Relaxed structures: Pm-3m CoAl(110) on Fm-3m Co(110)

3 cells of CoAl(110) on 4 of Co(110), with [1-11] along [1-10]; the film is strained by +1.5% and +1.5% in the plane and −0.4% along its normal. The learned potential PET-MAD placed the film on the substrate, for up to three pairs of terminations. DFT then relaxed up to 6 Å on each side of the interface, with the rest of the substrate held and the rest of the film rigid, and the same atoms of each slab alone.

The interface (18 Al and 58 Co atoms), relaxed in r2SCAN+rVV10:
76
Lattice="4.953 0 0 0 7.0045 0 0 0 36" pbc="T T F"
Co 1.238 1.751 6.517
Co 3.715 1.751 6.517
Co 1.238 5.253 6.517
Co 3.715 5.253 6.517
Co 0 0 7.755
Co 2.477 0 7.755
Co 0 3.502 7.755
Co 2.477 3.502 7.755
Co 1.238 1.751 8.994
Co 3.715 1.751 8.994
Co 1.238 5.253 8.994
Co 3.715 5.253 8.994
Co 0 0 10.232
Co 2.477 0 10.232
Co 0 3.502 10.232
Co 2.477 3.502 10.232
Co 1.238 1.751 11.47
Co 3.715 1.751 11.47
Co 1.238 5.253 11.47
Co 3.715 5.253 11.47
Co 2.474 0.001 12.713
Co 4.952 0.001 12.711
Co 0.002 3.501 12.711
Co 2.48 3.501 12.713
Co 3.717 1.75 13.957
Co 1.239 1.752 13.957
Co 1.238 5.252 13.958
Co 3.717 5.254 13.957
Co 0.033 0.008 15.164
Co 2.503 0.002 15.164
Co 2.454 3.501 15.165
Co 4.924 3.494 15.162
Co 1.239 5.257 16.418
Co 3.72 5.252 16.414
Co 1.25 1.747 16.485
Co 3.713 1.752 16.483
Co 4.793 0.007 17.566
Co 0.169 3.495 17.562
Co 2.651 3.533 17.593
Co 2.314 6.971 17.596
Co 0.004 1.77 19.356
Al 2.482 1.768 19.454
Co 1.603 4.088 19.558
Al 4.077 4.142 19.62
Al 0.89 6.409 19.631
Co 3.365 6.463 19.57
Co 1.683 0.62 21.541
Al 4.158 0.627 21.514
Al 0.811 2.916 21.508
Co 3.286 2.923 21.538
Al 2.484 5.272 21.55
Co 0.007 5.272 21.562
Co 0.009 1.771 23.51
Al 2.485 1.772 23.523
Co 1.652 4.1 23.512
Al 4.13 4.101 23.519
Al 0.839 6.444 23.519
Co 3.317 6.445 23.513
Co 1.66 0.603 25.492
Al 4.136 0.603 25.499
Al 0.834 2.938 25.499
Co 3.311 2.938 25.492
Co 0.009 5.273 25.492
Al 2.485 5.273 25.499
Co 0.008 1.77 27.438
Co 1.659 4.105 27.438
Co 3.309 6.44 27.438
Al 2.484 1.771 27.482
Al 4.135 4.106 27.482
Al 0.833 6.441 27.482
Co 1.66 0.603 29.362
Co 3.311 2.938 29.362
Co 0.009 5.272 29.362
Al 4.135 0.605 29.505
Al 0.833 2.94 29.505
Al 2.484 5.275 29.505

The strained slab of Pm-3m CoAl(110) alone (18 Al and 18 Co atoms), relaxed in r2SCAN+rVV10:
36
Lattice="4.953 0 0 0 7.0045 0 0 0 23.04" pbc="T T F"
Al 2.485 1.767 6.486
Al 4.136 4.102 6.486
Al 0.834 6.437 6.486
Co 0.009 1.767 6.657
Co 1.659 4.102 6.657
Co 3.311 6.437 6.657
Al 4.136 0.6 8.542
Al 0.834 2.935 8.542
Al 2.484 5.269 8.542
Co 1.659 0.6 8.57
Co 3.31 2.934 8.57
Co 0.008 5.269 8.57
Co 0.008 1.767 10.534
Al 2.484 1.767 10.525
Co 1.659 4.102 10.534
Al 4.135 4.102 10.525
Al 0.833 6.437 10.525
Co 3.31 6.437 10.534
Co 1.659 0.599 12.505
Al 4.135 0.599 12.512
Al 0.833 2.934 12.512
Co 3.31 2.934 12.505
Co 0.008 5.269 12.505
Al 2.484 5.269 12.512
Co 0.007 1.766 14.452
Al 2.483 1.767 14.495
Co 1.658 4.101 14.452
Al 4.134 4.102 14.495
Al 0.832 6.437 14.495
Co 3.309 6.436 14.452
Co 1.659 0.598 16.375
Co 3.31 2.933 16.375
Co 0.008 5.268 16.375
Al 4.134 0.601 16.518
Al 0.832 2.936 16.518
Al 2.483 5.271 16.518
